Relaxed point defects in Ca4ZrTi3Ge4O20 (P-1)

Each is one defect in a periodic cell, named by the atoms that it adds and removes. Nearby atoms may have rearranged, and its site needn't be the most stable one. Unless it was free, the lattice is the bulk crystal's, which may come from another functional.

Nb in place of one Ti atom (Ca12Ge12NbO60Ti8Zr3, charge +1), loosely relaxed in HSE06:
96
Lattice="-6.3004 8.1065 -0.1263 7.1966 2.9324 7.4232 6.5007 5.0734 -7.2727" pbc="T T T"
Zr 6.475 5.094 -7.237
O -0.137 11.497 -6.17
Ge 0.981 10.169 -5.934
O 5.615 6.143 -5.768
Ti 5.03 7.874 -5.415
O 3.175 7.182 -5.118
O 4.375 9.576 -5.044
O 3.932 12.212 -4.861
O 1.81 10.316 -4.397
Ca 5.65 4.946 -3.816
O 1.309 5.631 -3.776
O 7.957 5.614 -3.694
Ti 3.607 10.613 -3.659
O 5.553 7.511 -3.525
Ca 1.217 8.199 -3.491
Ca 7.829 8.115 -3.411
O -1.248 10.934 -3.036
O 5.408 10.898 -2.93
O -3.367 9.038 -2.58
O 3.297 9.006 -2.475
O 2.487 3.568 -2.266
Ge -2.307 7.652 -2.344
O 2.83 11.648 -2.307
O 3.688 5.961 -2.185
Ge 11.029 7.535 -2.154
Ge 4.346 7.614 -2.236
O 4.034 14.02 -2.236
Ti 1.833 5.267 -1.888
Ti 2.16 13.357 -1.909
O -0.043 4.647 -1.563
O 6.597 4.598 -1.478
O 1.251 7.001 -1.54
Ge -0.413 11.083 -1.502
O 6.985 12.671 -1.545
O 7.885 6.972 -1.446
Ge 6.243 11.07 -1.395
O 0.704 9.754 -1.268
O 7.356 9.737 -1.152
O -1.543 7.77 -0.769
O 5.111 7.716 -0.664
O 11.773 7.678 -0.58
Ca 2.533 2.347 -0.326
Ca 2.881 10.465 -0.348
O -1.943 3.182 -0.09
Zr 0.393 8.053 -0.072
Ca 9.473 10.491 -0.127
O 4.76 3.098 -0.01
O 5.118 11.219 -0.033
O 2.646 12.969 0.019
O 2.305 4.883 0.059
Zr 7.03 8.037 0.057
O 9.305 12.984 0.123
Ca 4.586 5.585 0.247
Ca -2.165 5.725 0.287
Ca 4.882 13.723 0.333
O -4.39 8.41 0.603
O 2.294 8.405 0.692
O 8.946 8.356 0.786
O 0.047 6.375 1.167
O 6.703 6.34 1.268
Ge 1.135 5.021 1.376
O 0.404 3.427 1.541
Ge 7.82 5.009 1.506
O -0.466 9.117 1.462
O 0.779 11.513 1.527
O 6.181 9.109 1.557
O 7.47 11.479 1.588
Ti -1.048 10.791 1.785
Ti 5.605 10.83 1.895
O 3.38 2.054 2.239
Ge -3.625 8.528 2.177
O 3.733 10.168 2.222
O 4.562 4.474 2.281
Ge 3.039 8.547 2.265
O 4.936 12.54 2.291
Ge 9.711 8.462 2.358
O 4.096 7.146 2.532
O 10.766 7.074 2.596
O 1.95 5.202 2.942
O 8.656 5.179 3.041
Ca -0.463 7.913 3.41
Ca 6.232 7.964 3.527
O 1.834 8.607 3.553
Ti 4.155 13.57 3.645
Nb 3.781 5.504 3.695
O -0.568 10.504 3.705
O 6.109 10.467 3.804
Ca 1.727 11.198 3.849
O 5.613 5.806 4.448
O 3.469 3.86 4.856
O 3.002 6.529 5.114
O 4.183 8.953 5.146
Ti 2.312 8.322 5.473
O 1.728 9.995 5.799
Ge 6.424 5.983 6.016
O 7.515 4.631 6.224

Nb in place of one Ti atom (Ca12Ge12NbO60Ti8Zr3, atomic moments summing to 0.9 μB), loosely relaxed in HSE06:
96
Lattice="-6.3004 8.1065 -0.1263 7.1966 2.9324 7.4232 6.5007 5.0734 -7.2727" pbc="T T T"
Zr 6.488 5.083 -7.25
O -0.13 11.496 -6.162
Ge 0.99 10.167 -5.935
O 5.62 6.13 -5.765
Ti 5.05 7.865 -5.436
O 3.176 7.179 -5.118
O 4.381 9.571 -5.049
O 3.936 12.206 -4.861
O 1.813 10.311 -4.395
Ca 5.649 4.951 -3.811
O 1.297 5.631 -3.773
O 7.961 5.6 -3.691
Ti 3.613 10.606 -3.666
O 5.564 7.511 -3.529
Ca 1.219 8.193 -3.498
Ca 7.859 8.133 -3.406
O -1.249 10.939 -3.038
O 5.404 10.903 -2.926
O -3.368 9.045 -2.582
O 3.304 9.002 -2.483
O 2.481 3.574 -2.262
Ge -2.308 7.66 -2.344
O 2.825 11.636 -2.309
O 3.687 5.964 -2.187
Ge 4.355 7.61 -2.243
O 4.038 14.002 -2.216
Ge 11.018 7.533 -2.132
Ti 1.813 5.276 -1.867
Ti 2.17 13.353 -1.909
O 6.599 4.593 -1.477
O -0.03 4.654 -1.511
O 1.247 7.014 -1.544
Ge -0.42 11.086 -1.501
O 6.985 12.677 -1.547
O 7.868 6.955 -1.44
Ge 6.247 11.076 -1.397
O 0.697 9.756 -1.277
O 7.354 9.74 -1.145
O -1.547 7.778 -0.771
O 5.112 7.73 -0.667
O 11.791 7.657 -0.566
Ca 2.517 2.365 -0.304
Ca 2.878 10.464 -0.349
Ca 9.497 10.462 -0.16
O -1.938 3.164 -0.096
Zr 0.382 8.063 -0.061
O 4.75 3.095 -0.015
O 5.118 11.23 -0.038
O 2.647 12.959 0.024
O 2.301 4.901 0.066
Zr 7.029 8.038 0.057
O 9.315 12.988 0.128
Ca 4.563 5.617 0.28
Ca -2.148 5.706 0.264
Ca 4.887 13.724 0.333
O -4.384 8.403 0.604
O 2.276 8.427 0.679
O 8.944 8.344 0.789
O 0.023 6.376 1.141
O 6.706 6.338 1.26
Ge 1.12 5.029 1.386
O 0.392 3.416 1.486
Ge 7.816 5.005 1.508
O -0.476 9.114 1.462
O 0.778 11.51 1.528
O 6.196 9.124 1.552
O 7.469 11.485 1.585
Ti -1.063 10.807 1.801
Ti 5.597 10.833 1.893
O 3.369 2.045 2.245
O 4.541 4.441 2.245
Ge -3.623 8.519 2.178
Ge 3.05 8.549 2.245
O 3.73 10.187 2.202
O 4.941 12.552 2.292
Ge 9.702 8.466 2.364
O 4.145 7.205 2.485
O 10.759 7.078 2.602
O 1.852 5.165 2.965
O 8.661 5.175 3.037
Ca -0.453 7.917 3.407
Ca 6.2 7.944 3.522
O 1.844 8.618 3.542
Nb 3.781 5.502 3.695
O -0.58 10.494 3.715
Ti 4.15 13.577 3.651
O 6.107 10.481 3.802
Ca 1.717 11.193 3.852
O 5.705 5.839 4.426
O 3.414 3.798 4.904
O 3.017 6.562 5.145
O 4.195 8.96 5.14
Ti 2.328 8.303 5.457
O 1.738 9.998 5.799
Ge 6.438 5.973 6.005
O 7.54 4.63 6.248

Cr in place of one Ti atom (Ca12CrGe12O60Ti8Zr3, charge +2), loosely relaxed in r2SCAN:
96
Lattice="-6.3004 8.1065 -0.1263 7.1966 2.9324 7.4232 6.5007 5.0734 -7.2727" pbc="T T T"
Zr 6.452 5.114 -7.199
Ge 0.973 10.145 -5.986
O 5.653 6.119 -5.736
Ti 5.064 7.906 -5.393
O 3.199 7.192 -5.129
O 4.428 9.581 -5.017
O 3.945 12.219 -4.862
O 1.845 10.33 -4.469
O 1.318 5.637 -3.79
Ca 5.63 4.983 -3.748
O 7.948 5.607 -3.701
Ti 3.257 2.545 -3.64
Ti 3.591 10.638 -3.641
O 5.578 7.529 -3.51
Ca 1.209 8.202 -3.515
Ca 7.87 8.17 -3.413
O -1.235 10.911 -3.042
O 5.435 10.951 -2.923
O -3.409 9.031 -2.548
O 3.287 9.027 -2.474
Ge -2.348 7.646 -2.336
O 2.822 11.645 -2.295
O 2.506 3.568 -2.245
O 3.712 5.962 -2.19
Ge 4.345 7.633 -2.237
Ge 11.004 7.588 -2.166
O 4.027 14.047 -2.238
Ti 1.827 5.271 -1.885
Ti 8.46 5.28 -1.787
O -0.034 4.631 -1.599
O 1.268 7.022 -1.556
O 6.584 4.616 -1.471
O 7.871 6.993 -1.458
Ge -0.413 11.088 -1.494
O 7.074 12.7 -1.52
Ge 6.27 11.073 -1.386
O 0.701 9.749 -1.263
O 7.415 9.765 -1.157
O -1.572 7.694 -0.763
O 5.099 7.766 -0.654
O 11.779 7.702 -0.592
Ca 2.5 2.383 -0.28
Ca 2.871 10.459 -0.325
Ca 9.57 10.401 -0.223
O -1.914 3.189 -0.079
Zr 0.386 8.029 -0.077
O 4.748 3.103 -0.004
O 5.135 11.259 -0.037
O 9.297 12.932 0.043
O 2.642 12.972 0.022
O 2.311 4.908 0.065
Zr 7.034 8.05 0.061
Ca 4.573 5.62 0.245
Ca -2.156 5.699 0.323
Ca 4.843 13.759 0.35
O -4.375 8.374 0.57
O 2.269 8.388 0.735
O 8.981 8.339 0.763
O 0.035 6.37 1.188
O 7.037 14.388 1.188
O 6.699 6.358 1.29
Ge 1.171 5.047 1.421
O 0.454 3.422 1.549
Ge 7.814 5.012 1.511
O -0.486 9.106 1.457
O 0.785 11.501 1.526
O 6.165 9.102 1.554
O 7.468 11.458 1.612
Ti -1.051 10.785 1.776
Ti 5.595 10.826 1.914
O 3.359 2.068 2.226
Ge -3.633 8.526 2.166
O 4.554 4.486 2.275
Ge 3.063 8.504 2.292
O 3.704 10.159 2.265
O 4.907 12.526 2.296
Ge 9.731 8.469 2.35
O 4.117 7.122 2.544
O 10.78 7.065 2.59
O 1.984 5.252 2.985
O 8.628 5.193 3.066
Ca -0.491 7.939 3.407
Ca 6.26 7.866 3.474
Ti 3.837 5.44 3.579
O 1.84 8.61 3.619
O -0.563 10.504 3.71
O 6.075 10.414 3.826
Ca 1.725 11.204 3.844
O 5.512 5.831 4.477
O 3.467 3.938 4.873
O 2.914 6.719 5.061
O 4.067 8.927 5.137
Cr 2.324 8.25 5.43
O 1.773 9.825 5.828
Ge 6.416 5.964 5.987
O 7.503 4.583 6.166

Cr in place of one Ti atom (Ca12CrGe12O60Ti8Zr3, charge -2, atomic moments summing to 1.8 μB), relaxed in r2SCAN:
96
Lattice="-6.3004 8.1065 -0.1263 7.1966 2.9324 7.4232 6.5007 5.0734 -7.2727" pbc="T T T"
O -0.124 11.477 -6.185
Ge 0.994 10.138 -5.939
O 5.648 6.11 -5.773
Ti 5.077 7.857 -5.428
O 3.183 7.185 -5.083
O 4.391 9.57 -5.061
O 3.943 12.214 -4.883
O 1.794 10.32 -4.384
Ca 5.65 4.958 -3.813
O 1.265 5.628 -3.795
O 7.953 5.59 -3.708
Ti 3.628 10.606 -3.677
Ti 3.24 2.54 -3.631
O 5.6 7.519 -3.511
Ca 1.217 8.189 -3.494
Ca 7.91 8.177 -3.41
O -1.224 10.934 -3.052
O 5.45 10.911 -2.951
O -3.376 9.038 -2.554
O 3.298 9.008 -2.462
Ge -2.32 7.644 -2.327
O 2.866 11.657 -2.276
O 4.058 14.054 -2.258
O 2.474 3.575 -2.247
O 3.682 5.96 -2.225
Ge 4.354 7.606 -2.25
Ge 11.022 7.609 -2.164
Ti 1.788 5.287 -1.88
Ti 2.182 13.357 -1.927
O -0.09 4.657 -1.563
O 6.602 4.624 -1.492
O 1.218 7.035 -1.535
Ge -0.426 11.115 -1.496
O 6.945 12.708 -1.469
O 7.897 6.999 -1.45
Ge 6.238 11.078 -1.391
O 7.362 9.746 -1.152
O 0.692 9.776 -1.25
O 5.098 7.725 -0.657
O -1.573 7.76 -0.739
O 11.766 7.697 -0.567
Ca 2.474 2.416 -0.283
Ca 9.559 10.395 -0.285
Ca 2.853 10.465 -0.322
O -1.935 3.154 -0.104
O 4.725 3.142 -0.02
Zr 0.357 8.078 -0.012
O 5.088 11.193 -0.041
O 2.676 12.993 0.029
O 2.298 4.917 0.07
Zr 7.03 8.039 0.057
O 9.338 12.937 0.134
Ca -2.107 5.656 0.248
Ca 4.91 13.721 0.308
Ca 4.502 5.681 0.4
O -4.36 8.419 0.576
O 2.299 8.382 0.68
O 8.962 8.352 0.775
O 0.032 6.365 1.18
O 6.7 6.332 1.264
Ge 1.17 5.044 1.443
O 0.455 3.414 1.53
Ge 7.825 5.002 1.505
O -0.497 9.116 1.483
O 0.817 11.478 1.457
O 6.167 9.08 1.564
O 7.463 11.456 1.607
Ti 5.217 2.796 1.926
Ti 5.582 10.828 1.915
Ge -3.614 8.535 2.164
O 3.705 10.13 2.246
O 3.339 2.084 2.257
O 4.57 4.436 2.314
Ge 3.042 8.469 2.277
O 4.899 12.53 2.263
Ge 9.707 8.471 2.367
O 4.112 7.084 2.468
O 10.765 7.071 2.579
O 1.952 5.21 2.997
O 8.612 5.167 3.066
Ca -0.495 7.978 3.444
Ca 6.153 7.9 3.525
O 1.804 8.59 3.541
Cr 3.78 5.502 3.694
O -0.541 10.52 3.718
O 6.111 10.488 3.823
Ca 1.757 11.134 3.815
O 5.607 5.793 4.394
O 3.451 3.92 4.92
O 2.992 6.568 5.075
O 4.224 8.921 5.131
Ti 2.345 8.209 5.46
O 1.759 9.995 5.778
Ge 6.39 5.961 5.948
O 7.528 4.64 6.21
Zr 0.906 11.034 7.273

Cr in place of one Ti atom (Ca12CrGe12O60Ti8Zr3, charge -1, atomic moments summing to 2.7 μB), loosely relaxed in r2SCAN:
96
Lattice="-6.3004 8.1065 -0.1263 7.1966 2.9324 7.4232 6.5007 5.0734 -7.2727" pbc="T T T"
O -0.121 11.483 -6.176
Ge 0.993 10.141 -5.94
O 5.655 6.123 -5.768
Ti 5.08 7.844 -5.433
O 3.196 7.18 -5.092
O 4.391 9.567 -5.044
O 3.941 12.204 -4.874
O 1.809 10.318 -4.388
Ca 5.664 4.951 -3.815
O 1.273 5.637 -3.792
O 7.962 5.592 -3.702
Ti 3.626 10.607 -3.677
Ti 3.242 2.539 -3.633
O 5.591 7.509 -3.514
Ca 1.203 8.194 -3.492
Ca 7.911 8.186 -3.41
O -1.24 10.936 -3.048
O 5.427 10.908 -2.942
O -3.374 9.049 -2.563
O 3.295 9.009 -2.47
O 2.474 3.578 -2.264
Ge -2.323 7.647 -2.329
O 2.858 11.648 -2.29
O 3.669 5.965 -2.215
Ge 4.352 7.609 -2.247
Ge 11.021 7.61 -2.157
O 4.049 14.053 -2.245
Ti 1.785 5.3 -1.875
Ti 2.186 13.368 -1.924
O -0.068 4.646 -1.569
O 6.616 4.613 -1.499
O 1.21 7.021 -1.539
O 7.887 6.988 -1.453
Ge -0.425 11.112 -1.495
O 6.945 12.706 -1.485
Ge 6.237 11.079 -1.388
O 0.689 9.769 -1.259
O 7.358 9.743 -1.156
O 5.098 7.731 -0.657
O -1.575 7.765 -0.743
O 11.769 7.7 -0.562
Ca 2.486 2.409 -0.286
Ca 9.563 10.394 -0.293
Ca 2.855 10.458 -0.326
O -1.924 3.164 -0.094
O 4.731 3.148 -0.019
Zr 0.346 8.086 -0.006
O 5.09 11.2 -0.035
O 2.674 12.986 0.023
O 2.287 4.907 0.06
Zr 7.031 8.039 0.056
O 9.332 12.931 0.133
Ca -2.12 5.664 0.25
Ca 4.909 13.727 0.313
Ca 4.498 5.683 0.408
O -4.358 8.415 0.579
O 2.295 8.379 0.676
O 8.962 8.347 0.775
O 0.026 6.367 1.178
O 6.705 6.336 1.268
Ge 1.167 5.049 1.441
O 0.432 3.425 1.535
Ge 7.826 5.001 1.502
O -0.501 9.117 1.483
O 0.818 11.481 1.472
O 6.177 9.092 1.567
O 7.448 11.466 1.614
Ti 5.215 2.8 1.933
Ti 5.578 10.817 1.912
Ge -3.611 8.532 2.165
O 3.715 10.131 2.234
O 3.342 2.08 2.256
O 4.564 4.436 2.315
Ge 3.043 8.468 2.271
O 4.907 12.538 2.278
Ge 9.708 8.468 2.364
O 4.116 7.088 2.468
O 10.767 7.07 2.587
O 1.951 5.216 2.992
O 8.636 5.171 3.056
Ca -0.482 7.973 3.443
Ca 6.152 7.891 3.525
O 1.81 8.599 3.539
Cr 3.78 5.502 3.694
O -0.547 10.512 3.721
O 6.102 10.486 3.816
Ca 1.745 11.139 3.817
O 5.609 5.787 4.398
O 3.447 3.916 4.92
O 2.998 6.569 5.073
O 4.221 8.925 5.131
Ti 2.348 8.205 5.453
O 1.764 9.995 5.777
Ge 6.393 5.955 5.949
O 7.534 4.638 6.212
Zr 0.916 11.025 7.267

Cr in place of one Ti atom (Ca12CrGe12O60Ti8Zr3, charge +1, atomic moments summing to 0.9 μB), relaxed in r2SCAN:
96
Lattice="-6.3004 8.1065 -0.1263 7.1966 2.9324 7.4232 6.5007 5.0734 -7.2727" pbc="T T T"
Zr 6.471 5.093 -7.212
O -0.14 11.458 -6.217
Ge 0.987 10.131 -5.983
O 5.668 6.118 -5.75
Ti 5.057 7.897 -5.409
O 3.202 7.182 -5.118
O 4.413 9.578 -5.052
O 3.949 12.217 -4.86
O 1.834 10.318 -4.449
Ca 5.635 4.97 -3.769
O 1.305 5.631 -3.791
O 7.95 5.609 -3.701
Ti 3.603 10.628 -3.654
O 5.577 7.524 -3.517
Ca 1.206 8.2 -3.511
Ca 7.864 8.172 -3.405
O -1.229 10.913 -3.041
O 5.422 10.899 -2.93
O -3.394 9.027 -2.565
O 3.28 9.013 -2.482
O 2.506 3.565 -2.254
Ge -2.333 7.633 -2.33
O 2.832 11.648 -2.302
O 3.704 5.96 -2.196
Ge 4.346 7.627 -2.243
Ge 11.004 7.597 -2.16
O 4.026 14.056 -2.236
Ti 1.825 5.267 -1.89
Ti 8.462 5.274 -1.785
O -0.034 4.617 -1.585
O 1.248 7.01 -1.552
O 6.588 4.615 -1.473
O 7.868 6.989 -1.453
Ge -0.41 11.088 -1.492
O 6.983 12.715 -1.532
Ge 6.263 11.084 -1.392
O 0.715 9.76 -1.252
O 7.397 9.76 -1.157
O -1.56 7.763 -0.754
O 5.097 7.757 -0.658
O 11.787 7.696 -0.588
Ca 2.511 2.373 -0.296
Ca 2.883 10.45 -0.324
Ca 9.546 10.426 -0.232
O -1.917 3.16 -0.09
Zr 0.388 8.039 -0.063
O 4.75 3.105 -0.002
O 5.121 11.227 -0.038
O 2.653 12.969 0.022
O 2.314 4.899 0.062
Zr 7.029 8.053 0.067
O 9.318 12.92 0.07
Ca 4.567 5.628 0.266
Ca -2.153 5.702 0.26
Ca 4.885 13.726 0.311
O -4.365 8.387 0.575
O 2.282 8.38 0.724
O 8.975 8.352 0.762
O 0.036 6.363 1.175
O 6.701 6.345 1.277
Ge 1.167 5.038 1.413
O 0.449 3.416 1.543
Ge 7.821 5.007 1.51
O -0.475 9.107 1.481
O 0.785 11.499 1.518
O 6.163 9.089 1.571
O 7.469 11.446 1.603
Ti -1.049 10.789 1.786
Ti 5.594 10.822 1.911
O 3.365 2.069 2.24
Ge -3.623 8.527 2.171
O 3.712 10.163 2.229
O 4.547 4.483 2.284
Ge 3.05 8.511 2.3
O 4.923 12.538 2.281
Ge 9.723 8.463 2.351
O 4.108 7.116 2.524
O 10.778 7.063 2.583
O 1.977 5.237 2.977
O 8.635 5.174 3.065
Ca -0.47 7.931 3.442
Ca 6.199 7.922 3.534
Ti 3.825 5.457 3.585
O 1.827 8.624 3.595
O -0.563 10.524 3.717
Ti 4.158 13.568 3.652
O 6.096 10.46 3.82
Ca 1.741 11.167 3.842
O 5.516 5.828 4.465
O 3.461 3.943 4.884
O 2.902 6.7 5.052
O 4.188 8.907 5.144
Cr 2.328 8.239 5.446
O 1.816 9.84 5.827
Ge 6.416 5.946 5.978
O 7.513 4.575 6.16

Cr in place of one Ti atom (Ca12CrGe12O60Ti8Zr3, charge +2), loosely relaxed in HSE06:
96
Lattice="-6.3004 8.1065 -0.1263 7.1966 2.9324 7.4232 6.5007 5.0734 -7.2727" pbc="T T T"
Zr 6.444 5.121 -7.186
Ge 0.979 10.148 -5.983
O 5.654 6.131 -5.739
Ti 5.061 7.915 -5.387
O 3.213 7.177 -5.128
O 4.424 9.579 -5.012
O 3.931 12.219 -4.862
O 1.854 10.317 -4.471
Ca 5.63 4.984 -3.751
O 1.319 5.641 -3.782
O 7.955 5.612 -3.696
Ti 3.258 2.544 -3.64
Ti 3.59 10.64 -3.638
O 5.57 7.525 -3.513
Ca 1.21 8.199 -3.502
Ca 7.87 8.168 -3.403
O -1.248 10.921 -3.032
O 5.431 10.963 -2.916
O -3.402 9.022 -2.555
O 3.302 9.025 -2.475
O 2.501 3.566 -2.255
Ge -2.347 7.641 -2.336
O 2.826 11.648 -2.306
O 3.696 5.97 -2.191
Ge 4.347 7.625 -2.238
Ge 11.014 7.586 -2.169
O 4.015 14.064 -2.235
Ti 1.823 5.264 -1.886
Ti 8.458 5.282 -1.789
O -0.024 4.607 -1.607
O 6.598 4.598 -1.479
O 1.262 7.006 -1.546
Ge -0.415 11.086 -1.497
O 7.1 12.689 -1.539
O 7.871 6.984 -1.45
Ge 6.273 11.077 -1.388
O 0.687 9.743 -1.261
O 7.403 9.764 -1.151
O -1.558 7.679 -0.776
O 5.111 7.745 -0.665
O 11.797 7.688 -0.604
Ca 2.503 2.382 -0.294
Ca 2.876 10.46 -0.337
Ca 9.569 10.396 -0.213
O -1.912 3.185 -0.074
Zr 0.39 8.024 -0.08
O 4.756 3.106 -0.004
O 5.149 11.267 -0.039
O 9.292 12.934 0.041
O 2.637 12.97 0.018
O 2.303 4.901 0.065
Zr 7.031 8.052 0.059
Ca 4.57 5.617 0.248
Ca -2.154 5.702 0.335
Ca 4.841 13.764 0.364
O -4.393 8.392 0.58
O 2.256 8.399 0.743
O 8.962 8.351 0.782
O 0.054 6.376 1.187
O 7.055 14.396 1.19
O 6.711 6.362 1.283
Ge 1.176 5.047 1.425
O -0.481 9.11 1.447
Ge 7.817 5.014 1.507
O 6.165 9.113 1.541
O 0.767 11.522 1.535
O 0.439 3.443 1.569
O 7.455 11.477 1.622
Ti -1.046 10.771 1.767
Ti 5.596 10.828 1.912
O 3.376 2.05 2.224
Ge -3.638 8.528 2.165
O 4.557 4.484 2.28
Ge 3.06 8.507 2.289
O 3.715 10.148 2.254
O 4.909 12.524 2.306
Ge 9.724 8.472 2.359
O 4.103 7.123 2.546
O 10.767 7.068 2.598
O 2 5.242 2.979
O 8.64 5.185 3.051
Ca -0.494 7.935 3.396
Ca 6.261 7.864 3.459
Ti 3.849 5.429 3.561
O 1.85 8.616 3.626
O -0.567 10.499 3.699
O 6.063 10.409 3.821
Ca 1.722 11.214 3.843
O 5.498 5.844 4.481
O 3.486 3.94 4.87
O 2.914 6.753 5.073
O 4.042 8.939 5.144
Cr 2.324 8.257 5.424
O 1.776 9.798 5.837
Ge 6.404 5.961 5.984
O 7.483 4.579 6.173

Cr in place of one Ti atom (Ca12CrGe12O60Ti8Zr3, charge +1, atomic moments summing to 0.9 μB), loosely relaxed in HSE06:
96
Lattice="-6.3004 8.1065 -0.1263 7.1966 2.9324 7.4232 6.5007 5.0734 -7.2727" pbc="T T T"
Zr 6.467 5.096 -7.205
O -0.126 11.463 -6.219
Ge 0.99 10.135 -5.979
O 5.667 6.126 -5.76
Ti 5.056 7.897 -5.408
O 3.215 7.165 -5.116
O 4.41 9.573 -5.046
O 3.934 12.219 -4.86
O 1.844 10.306 -4.454
Ca 5.638 4.97 -3.778
O 1.309 5.632 -3.783
O 7.959 5.613 -3.697
Ti 3.604 10.631 -3.654
O 5.568 7.518 -3.521
Ca 1.208 8.197 -3.501
Ca 7.862 8.17 -3.397
O -1.245 10.923 -3.03
O 5.415 10.912 -2.922
O -3.381 9.019 -2.571
O 3.297 9.01 -2.486
O 2.503 3.566 -2.262
Ge -2.328 7.627 -2.332
O 2.835 11.65 -2.312
O 3.691 5.969 -2.195
Ge 4.351 7.62 -2.241
Ge 11.013 7.597 -2.16
O 4.013 14.073 -2.235
Ti 1.823 5.264 -1.888
Ti 8.46 5.274 -1.787
O -0.023 4.595 -1.59
O 6.6 4.598 -1.482
O 1.244 6.998 -1.54
Ge -0.413 11.087 -1.495
O 6.996 12.699 -1.545
O 7.869 6.98 -1.446
Ge 6.262 11.084 -1.391
O 0.701 9.755 -1.251
O 7.382 9.755 -1.152
O -1.541 7.745 -0.767
O 5.114 7.74 -0.667
O 11.806 7.68 -0.599
Ca 2.518 2.371 -0.308
Ca 2.887 10.451 -0.336
Ca 9.544 10.422 -0.228
O -1.914 3.158 -0.089
Zr 0.391 8.04 -0.065
O 4.759 3.112 -0.001
O 5.129 11.232 -0.036
O 2.645 12.969 0.018
O 2.305 4.893 0.062
Zr 7.029 8.052 0.067
O 9.31 12.923 0.068
Ca 4.562 5.631 0.276
Ca -2.154 5.7 0.27
Ca 4.881 13.727 0.325
O -4.383 8.402 0.583
O 2.266 8.398 0.731
O 8.955 8.362 0.775
O 0.053 6.369 1.171
O 6.713 6.349 1.272
Ge 1.169 5.039 1.416
Ge 7.824 5.011 1.509
O -0.473 9.115 1.471
O 0.771 11.52 1.526
O 0.435 3.435 1.559
O 6.169 9.1 1.561
O 7.458 11.465 1.609
Ti -1.045 10.783 1.782
Ti 5.596 10.823 1.908
O 3.379 2.056 2.237
Ge -3.629 8.531 2.169
O 3.728 10.151 2.228
O 4.548 4.482 2.293
Ge 3.046 8.517 2.296
O 4.924 12.535 2.29
Ge 9.715 8.464 2.354
O 4.092 7.121 2.528
O 10.763 7.067 2.595
O 1.989 5.229 2.97
O 8.648 5.166 3.052
Ca -0.47 7.932 3.432
Ca 6.198 7.922 3.523
Ti 3.831 5.454 3.574
O 1.838 8.63 3.603
O -0.568 10.52 3.709
Ti 4.156 13.565 3.651
O 6.09 10.454 3.814
Ca 1.744 11.171 3.842
O 5.505 5.841 4.473
O 3.478 3.944 4.879
O 2.902 6.719 5.057
O 4.172 8.918 5.148
Cr 2.325 8.242 5.449
O 1.812 9.824 5.832
Ge 6.41 5.941 5.977
O 7.498 4.57 6.168

Cr in place of one Ti atom (Ca12CrGe12O60Ti8Zr3, atomic moments summing to 1.8 μB), loosely relaxed in HSE06:
96
Lattice="-6.3004 8.1065 -0.1263 7.1966 2.9324 7.4232 6.5007 5.0734 -7.2727" pbc="T T T"
Zr 0.212 13.167 -7.393
O -0.114 11.478 -6.18
Ge 1.008 10.144 -5.972
O 5.666 6.127 -5.77
Ti 5.065 7.85 -5.414
O 3.213 7.166 -5.096
O 4.409 9.566 -5.034
O 3.938 12.217 -4.859
O 1.84 10.307 -4.429
Ca 5.662 4.942 -3.812
O 1.296 5.639 -3.774
Ti -3.05 10.636 -3.756
O 7.966 5.604 -3.688
Ti 3.627 10.614 -3.673
O 5.575 7.499 -3.512
Ca 1.204 8.209 -3.482
Ca 7.873 8.154 -3.39
O -1.254 10.937 -3.015
O 5.418 10.92 -2.924
O -3.368 9.032 -2.564
O 3.305 9.005 -2.475
O 2.48 3.574 -2.26
Ge -2.326 7.627 -2.333
O 2.843 11.647 -2.304
O 3.669 5.972 -2.182
Ge 4.354 7.61 -2.237
O 4.031 14.056 -2.224
Ge 11.018 7.586 -2.142
Ti 1.809 5.286 -1.875
Ti 2.172 13.356 -1.909
O -0.046 4.621 -1.568
O 6.615 4.597 -1.489
O 1.224 7.007 -1.523
Ge -0.425 11.102 -1.476
O 7.004 12.688 -1.532
O 7.887 6.972 -1.434
Ge 6.264 11.087 -1.393
O 7.36 9.735 -1.155
O 0.686 9.764 -1.243
O -1.554 7.739 -0.76
O 5.11 7.725 -0.658
O 11.796 7.679 -0.574
Ca 2.509 2.392 -0.3
Ca 2.891 10.45 -0.34
Ca 9.526 10.455 -0.242
O -1.917 3.155 -0.08
O 4.746 3.14 0.011
Zr 0.366 8.068 -0.029
O 5.13 11.225 -0.033
O 2.654 12.967 0.032
O 2.29 4.9 0.072
Zr 7.035 8.041 0.063
O 9.325 12.931 0.087
Ca -2.149 5.674 0.265
Ca 4.898 13.723 0.338
Ca 4.526 5.662 0.373
O -4.37 8.431 0.599
O 2.27 8.403 0.719
O 8.955 8.371 0.788
O 0.048 6.377 1.188
O 6.719 6.348 1.284
Ge 1.157 5.039 1.43
Ge 7.825 5.005 1.518
O -0.501 9.14 1.474
O 0.773 11.516 1.526
O 0.428 3.432 1.561
O 6.182 9.106 1.563
O 7.46 11.477 1.61
Ti 5.231 2.745 1.946
Ti 5.598 10.826 1.909
Ge -3.616 8.536 2.18
O 3.737 10.142 2.215
O 3.363 2.071 2.27
O 4.541 4.477 2.34
Ge 3.041 8.508 2.296
O 4.923 12.538 2.3
Ge 9.709 8.467 2.369
O 4.094 7.108 2.497
O 10.757 7.069 2.601
O 1.976 5.206 2.979
O 8.649 5.157 3.061
Ca -0.458 7.956 3.441
Ca 6.177 7.929 3.528
O 1.83 8.626 3.576
Ti 3.779 5.503 3.687
O -0.565 10.519 3.726
O 6.097 10.471 3.815
Ca 1.753 11.136 3.855
O 5.545 5.827 4.457
O 3.471 3.917 4.901
O 2.967 6.605 5.059
O 4.188 8.921 5.122
Cr 2.342 8.245 5.442
O 1.788 9.907 5.827
Ge 6.406 5.955 5.982
O 7.51 4.605 6.193
